Relaxed structures from a DFT study of the aqueous cleavage of the Si-O bond of Si(CH3)3-OSi(OH)3 (a cluster model of a silylated oxide or low-k film) by HCl; 3 further explicit waters, its parts already together

They can include metastable forms and fragments. Learned potentials proposed many of the starting structures.

The reactants' complex (3 C, 1 Cl, 19 H, 7 O and 2 Si atoms, singlet), relaxed in B3LYP-D4 in a continuum of water:
32
pbc="F F F"
C -0.633 -0.527 -3.034
Si 0.502 -0.774 -1.578
C 0.08 -2.327 -0.645
C 2.292 -0.731 -2.078
O 0.286 0.521 -0.508
Si -0.739 1.745 -0.2
O -1.066 2.633 -1.534
O -2.094 1.014 0.397
O -0.09 2.806 0.836
Cl -0.58 2.715 3.855
O -1.833 -1.045 2.196
O 2.025 0.056 1.634
O 0.197 -0.113 3.409
H -1.687 -0.47 -2.716
H -0.385 0.394 -3.587
H -0.537 -1.376 -3.732
H 0.645 -2.389 0.299
H -0.996 -2.365 -0.41
H 0.327 -3.216 -1.25
H 2.517 -1.557 -2.774
H 2.537 0.218 -2.583
H 2.952 -0.836 -1.202
H -1.391 2.19 -2.332
H -2.868 1.56 0.604
H -0.259 2.748 1.813
H -0.616 -0.539 2.922
H -1.637 -1.868 1.722
H -1.992 -0.367 1.495
H 1.512 0.315 0.836
H 2.635 0.792 1.802
H 0.965 -0.052 2.721
H -0.069 0.846 3.62

The products' complex (3 C, 1 Cl, 19 H, 7 O and 2 Si atoms, singlet), relaxed in B3LYP-D4 in a continuum of water:
32
pbc="F F F"
C -2.391 1.972 0.151
Si -1.03 2.023 -1.111
C -1.032 3.593 -2.103
C 0.637 1.627 -0.395
O -1.367 -1.536 0.934
Si -0.551 -2.633 0.056
O 0.31 -1.923 -1.164
O 0.526 -3.499 0.92
O -1.711 -3.624 -0.532
Cl -1.463 0.457 -2.519
O 2.933 -1.107 -0.627
O 0.207 -0.249 2.707
O 2.382 -1.779 1.938
H -3.372 2.149 -0.317
H -2.218 2.764 0.9
H -2.416 1.004 0.671
H -0.82 4.445 -1.434
H -0.258 3.571 -2.887
H -2.011 3.763 -2.578
H 0.624 0.667 0.139
H 0.917 2.417 0.323
H 1.408 1.585 -1.181
H -0.141 -1.221 -1.669
H 1.259 -2.994 1.355
H -1.472 -4.261 -1.222
H 2.737 -1.471 1.064
H 2.026 -1.367 -0.907
H 2.968 -0.149 -0.772
H -0.848 -1.015 1.604
H 1.054 -0.732 2.555
H -0.038 -0.45 3.623
H 3.148 -2.029 2.476
